Relaxed structures from a DFT study of Hacac adsorbed on Sc/Si-terminated ScSi(010) (axes c < a < b)

They can include metastable forms and reference structures, such as a clean host or a free molecule. Learned potentials proposed many of the starting structures, and made any amorphous part.

A slab (C5H8O2Sc32Si32), relaxed in rev-vdW-DF2 with the first 32 atoms held:
79
Lattice="10.8048 0 0 -0.896 10.7675 0 0 0 25" pbc="T T F"
Sc 0.619 0.673 6
Sc 6.022 0.673 6
Sc 3.096 3.365 6
Sc 8.499 3.365 6
Sc 0.171 6.057 6
Sc 5.574 6.057 6
Sc 2.648 8.749 6
Sc 8.051 8.749 6
Si 3.321 0.673 6.562
Si 8.723 0.673 6.562
Si 0.395 3.365 6.562
Si 5.798 3.365 6.562
Si 2.873 6.057 6.562
Si 8.275 6.057 6.562
Si -0.053 8.749 6.562
Si 5.35 8.749 6.562
Si 4.559 2.019 8.182
Si 9.961 2.019 8.182
Si 1.634 4.711 8.182
Si 7.036 4.711 8.182
Si 4.111 7.403 8.182
Si 9.514 7.403 8.182
Si 1.186 10.095 8.182
Si 6.588 10.095 8.182
Sc 1.858 2.019 8.744
Sc 7.26 2.019 8.744
Sc 4.335 4.711 8.744
Sc 9.738 4.711 8.744
Sc 1.41 7.403 8.744
Sc 6.812 7.403 8.744
Sc 3.887 10.095 8.744
Sc 9.289 10.095 8.744
Sc 4.572 2.005 10.918
Sc 9.95 2.027 10.948
Sc 1.628 4.712 10.917
Sc 7.049 4.709 10.948
Sc 9.515 7.403 10.94
Sc 1.19 10.079 10.95
Sc 6.58 10.102 10.941
Sc 4.102 7.404 10.955
Si 1.84 1.991 11.453
Si 7.26 2.032 11.526
Si 4.356 4.722 11.457
Si 9.734 4.706 11.519
Si 1.418 7.397 11.527
Si 6.805 7.401 11.497
Si 3.876 10.09 11.538
Si 9.292 10.106 11.496
Si 3.107 3.336 12.896
Si 0.633 0.694 13.147
Si 6.034 0.664 13.138
Si 0.152 6.074 13.131
Si 8.508 3.372 13.196
Si 5.563 6.047 13.151
Si 2.647 8.729 13.208
Si 8.048 8.754 13.164
Sc 8.739 0.672 13.584
Sc 8.262 6.068 13.583
Sc 5.358 8.738 13.592
Sc -0.066 8.765 13.588
Sc 0.531 3.438 13.743
Sc 5.705 3.361 13.723
Sc 2.832 5.877 13.728
Sc 3.348 0.769 13.791
O 3.526 1.748 15.599
H 6.317 2.175 15.57
O 1.361 3.35 15.747
C 2.282 4.515 15.682
H 1.956 2.546 15.799
C 4.234 2.864 15.909
C 3.666 4.13 15.943
H 4.311 4.934 16.312
C 5.654 2.642 16.355
H 0.705 5.829 16.372
H 2.327 6.531 16.495
C 1.751 5.592 16.613
H 6.125 3.569 16.712
H 5.689 1.89 17.161
H 1.818 5.304 17.68

A slab (C5H8O2Sc32Si32), relaxed in rev-vdW-DF2 with the first 32 atoms held:
79
Lattice="10.8048 0 0 -0.896 10.7675 0 0 0 25" pbc="T T F"
Sc 0.619 0.673 6
Sc 6.022 0.673 6
Sc 3.096 3.365 6
Sc 8.499 3.365 6
Sc 0.171 6.057 6
Sc 5.574 6.057 6
Sc 2.648 8.749 6
Sc 8.051 8.749 6
Si 3.321 0.673 6.562
Si 8.723 0.673 6.562
Si 0.395 3.365 6.562
Si 5.798 3.365 6.562
Si 2.873 6.057 6.562
Si 8.275 6.057 6.562
Si -0.053 8.749 6.562
Si 5.35 8.749 6.562
Si 4.559 2.019 8.182
Si 9.961 2.019 8.182
Si 1.634 4.711 8.182
Si 7.036 4.711 8.182
Si 4.111 7.403 8.182
Si 9.514 7.403 8.182
Si 1.186 10.095 8.182
Si 6.588 10.095 8.182
Sc 1.858 2.019 8.744
Sc 7.26 2.019 8.744
Sc 4.335 4.711 8.744
Sc 9.738 4.711 8.744
Sc 1.41 7.403 8.744
Sc 6.812 7.403 8.744
Sc 3.887 10.095 8.744
Sc 9.289 10.095 8.744
Sc 4.541 2.021 10.941
Sc 9.961 2.008 10.945
Sc 1.653 4.697 10.919
Sc 7.039 4.715 10.943
Sc 4.128 7.405 10.931
Sc 9.515 7.41 10.935
Sc 6.582 10.09 10.93
Sc 1.168 10.1 10.963
Si 7.256 2.025 11.482
Si 4.348 4.708 11.503
Si 9.732 4.692 11.493
Si 1.429 7.42 11.457
Si 6.821 7.397 11.501
Si 3.867 10.095 11.5
Si 9.293 10.099 11.521
Si 1.838 2.013 11.553
Si 0.233 6.038 12.957
Si 8.48 3.369 13.116
Si 8.016 8.771 13.092
Si 0.607 0.639 13.218
Si 6.008 0.681 13.157
Si 3.097 3.361 13.177
Si 5.62 6.062 13.175
Si 2.615 8.741 13.158
Sc 2.906 6.057 13.543
Sc 3.321 0.659 13.607
Sc 8.697 0.684 13.574
Sc 5.804 3.369 13.585
Sc 5.33 8.756 13.566
Sc 0.366 3.455 13.807
Sc 8.417 6.141 13.753
Sc -0.166 8.515 13.869
H 0.633 6.546 15.526
O -0.096 4.263 15.633
C 9.591 7.23 15.694
O 0.246 7.397 15.836
H 9.36 9.386 16.014
C 9.54 4.647 16.13
C 9.034 5.944 16.144
H 8.65 2.692 16.16
H 7.921 8.426 16.369
C 9.017 8.418 16.44
H 8.079 6.039 16.672
C 8.779 3.555 16.838
H 7.792 3.884 17.189
H 9.32 8.409 17.504
H 9.37 3.21 17.702

A slab (C5H8O2Sc32Si32), relaxed in rev-vdW-DF2 with the first 32 atoms held:
79
Lattice="10.8048 0 0 -0.896 10.7675 0 0 0 25" pbc="T T F"
Sc 0.619 0.673 6
Sc 6.022 0.673 6
Sc 3.096 3.365 6
Sc 8.499 3.365 6
Sc 0.171 6.057 6
Sc 5.574 6.057 6
Sc 2.648 8.749 6
Sc 8.051 8.749 6
Si 3.321 0.673 6.562
Si 8.723 0.673 6.562
Si 0.395 3.365 6.562
Si 5.798 3.365 6.562
Si 2.873 6.057 6.562
Si 8.275 6.057 6.562
Si -0.053 8.749 6.562
Si 5.35 8.749 6.562
Si 4.559 2.019 8.182
Si 9.961 2.019 8.182
Si 1.634 4.711 8.182
Si 7.036 4.711 8.182
Si 4.111 7.403 8.182
Si 9.514 7.403 8.182
Si 1.186 10.095 8.182
Si 6.588 10.095 8.182
Sc 1.858 2.019 8.744
Sc 7.26 2.019 8.744
Sc 4.335 4.711 8.744
Sc 9.738 4.711 8.744
Sc 1.41 7.403 8.744
Sc 6.812 7.403 8.744
Sc 3.887 10.095 8.744
Sc 9.289 10.095 8.744
Sc 4.588 2.026 10.938
Sc 9.966 2.02 10.924
Sc 1.628 4.732 10.944
Sc 7.051 4.697 10.948
Sc 4.087 7.421 10.946
Sc 9.508 7.373 10.945
Sc 1.191 10.084 10.914
Sc 6.564 10.093 10.944
Si 1.891 2.039 11.437
Si 7.275 2.003 11.539
Si 4.334 4.719 11.476
Si 9.751 4.693 11.544
Si 1.384 7.414 11.546
Si 6.8 7.394 11.477
Si 3.871 10.11 11.543
Si 9.271 10.069 11.469
Si 0.648 0.683 12.904
Si 3.096 3.385 13.098
Si 8.029 8.723 13.111
Si 6.021 0.676 13.191
Si 8.512 3.343 13.19
Si 0.165 6.048 13.219
Si 5.566 6.058 13.156
Si 2.615 8.769 13.187
Sc 5.787 3.376 13.579
Sc 2.878 6.058 13.584
Sc 8.257 6.051 13.586
Sc 5.343 8.739 13.584
Sc 8.839 0.631 13.699
Sc 0.418 3.24 13.714
Sc -0.131 8.849 13.727
Sc 3.229 0.729 13.776
C 10.384 0.491 15.578
O -0.444 10.058 15.623
O 2.541 0.91 15.694
H 7.46 10.366 15.661
H 0.472 10.44 15.789
C 0.287 1.698 16
C 1.66 1.889 16.035
H 3.108 3.485 16.151
C 9.083 0.206 16.276
H 8.574 1.147 16.542
H 10.476 2.479 16.46
C 2.272 3.07 16.738
H 1.538 3.868 16.926
H 8.31 10.369 17.193
H 2.682 2.741 17.709

A slab (C5H8O2Sc32Si32), relaxed in rev-vdW-DF2 with the first 32 atoms held:
79
Lattice="10.8048 0 0 -0.896 10.7675 0 0 0 25" pbc="T T F"
Sc 0.619 0.673 6
Sc 6.022 0.673 6
Sc 3.096 3.365 6
Sc 8.499 3.365 6
Sc 0.171 6.057 6
Sc 5.574 6.057 6
Sc 2.648 8.749 6
Sc 8.051 8.749 6
Si 3.321 0.673 6.562
Si 8.723 0.673 6.562
Si 0.395 3.365 6.562
Si 5.798 3.365 6.562
Si 2.873 6.057 6.562
Si 8.275 6.057 6.562
Si -0.053 8.749 6.562
Si 5.35 8.749 6.562
Si 4.559 2.019 8.182
Si 9.961 2.019 8.182
Si 1.634 4.711 8.182
Si 7.036 4.711 8.182
Si 4.111 7.403 8.182
Si 9.514 7.403 8.182
Si 1.186 10.095 8.182
Si 6.588 10.095 8.182
Sc 1.858 2.019 8.744
Sc 7.26 2.019 8.744
Sc 4.335 4.711 8.744
Sc 9.738 4.711 8.744
Sc 1.41 7.403 8.744
Sc 6.812 7.403 8.744
Sc 3.887 10.095 8.744
Sc 9.289 10.095 8.744
Sc 9.98 2 10.929
Sc 1.619 4.717 10.93
Sc 4.09 7.422 10.918
Sc 6.6 10.09 10.926
Sc 4.571 2.032 10.953
Sc 7.03 4.709 10.951
Sc 9.501 7.384 10.963
Sc 1.193 10.101 10.954
Si 1.88 2.018 11.516
Si 7.268 2.01 11.472
Si 4.316 4.721 11.472
Si 9.73 4.705 11.506
Si 1.387 7.413 11.514
Si 6.814 7.402 11.49
Si 3.889 10.115 11.505
Si 9.305 10.071 11.519
Si 5.502 6.119 13.03
Si 6.062 0.69 13.092
Si 8.539 3.29 13.063
Si 3.095 3.404 13.108
Si 0.668 0.664 13.19
Si 0.112 6.05 13.196
Si 8.047 8.681 13.199
Si 2.637 8.796 13.185
Sc 8.747 0.633 13.573
Sc 0.401 3.358 13.574
Sc 2.841 6.08 13.567
Sc -0.059 8.74 13.615
Sc 5.343 8.778 13.556
Sc 3.433 0.781 13.78
Sc 5.847 3.469 13.822
Sc 8.092 5.865 13.821
O 7.047 4.68 15.373
O 4.137 1.476 15.799
C 5.338 2.34 15.788
H 5.746 6.933 15.919
H 6.732 0.699 16.024
C 5.877 4.795 16.042
C 5.031 3.711 16.208
C 6.462 1.653 16.516
H 7.349 2.307 16.538
H 4.041 3.921 16.629
H 3.989 1.109 16.696
C 5.594 6.129 16.664
H 4.573 6.193 17.068
H 6.305 6.308 17.489
H 6.195 1.427 17.574

A slab (C5H8O2Sc32Si32), relaxed in rev-vdW-DF2 with the first 32 atoms held:
79
Lattice="10.8048 0 0 -0.896 10.7675 0 0 0 25" pbc="T T F"
Sc 0.619 0.673 6
Sc 6.022 0.673 6
Sc 3.096 3.365 6
Sc 8.499 3.365 6
Sc 0.171 6.057 6
Sc 5.574 6.057 6
Sc 2.648 8.749 6
Sc 8.051 8.749 6
Si 3.321 0.673 6.562
Si 8.723 0.673 6.562
Si 0.395 3.365 6.562
Si 5.798 3.365 6.562
Si 2.873 6.057 6.562
Si 8.275 6.057 6.562
Si -0.053 8.749 6.562
Si 5.35 8.749 6.562
Si 4.559 2.019 8.182
Si 9.961 2.019 8.182
Si 1.634 4.711 8.182
Si 7.036 4.711 8.182
Si 4.111 7.403 8.182
Si 9.514 7.403 8.182
Si 1.186 10.095 8.182
Si 6.588 10.095 8.182
Sc 1.858 2.019 8.744
Sc 7.26 2.019 8.744
Sc 4.335 4.711 8.744
Sc 9.738 4.711 8.744
Sc 1.41 7.403 8.744
Sc 6.812 7.403 8.744
Sc 3.887 10.095 8.744
Sc 9.289 10.095 8.744
Sc 4.57 2.03 10.937
Sc 9.957 2.018 10.924
Sc 1.633 4.71 10.946
Sc 7.046 4.724 10.933
Sc 4.109 7.421 10.937
Sc 9.514 7.387 10.943
Sc 1.191 10.082 10.927
Sc 6.579 10.106 10.944
Si 1.87 2.02 11.512
Si 7.262 2.027 11.504
Si 4.333 4.721 11.483
Si 9.751 4.701 11.521
Si 1.408 7.399 11.515
Si 6.815 7.421 11.5
Si 3.889 10.112 11.527
Si 9.274 10.082 11.453
Si 0.616 0.614 12.989
Si 3.102 3.395 13.124
Si 8.478 3.392 13.115
Si 6.05 0.687 13.168
Si 0.174 6.026 13.196
Si 5.57 6.069 13.156
Si 2.657 8.753 13.159
Si 8.061 8.782 13.162
Sc 5.795 3.385 13.577
Sc 2.88 6.062 13.584
Sc 8.264 6.076 13.579
Sc -0.05 8.755 13.61
Sc 5.364 8.754 13.59
Sc 8.81 0.757 13.725
Sc 3.312 0.709 13.791
Sc 0.355 3.21 13.761
H -0.802 10.046 15.694
O 3.004 0.765 15.786
O 9.424 1.098 15.8
C 10.336 2.248 15.799
H 0.915 9.404 15.865
C 1.676 0.773 15.952
C 0.947 1.955 16
H 1.578 2.857 16.078
C 0.179 10.168 16.191
H 8.758 3.65 16.281
H 9.133 0.87 16.708
C 9.75 3.348 16.652
H 10.4 4.239 16.651
H 0.012 9.983 17.266
H 9.648 3.031 17.714
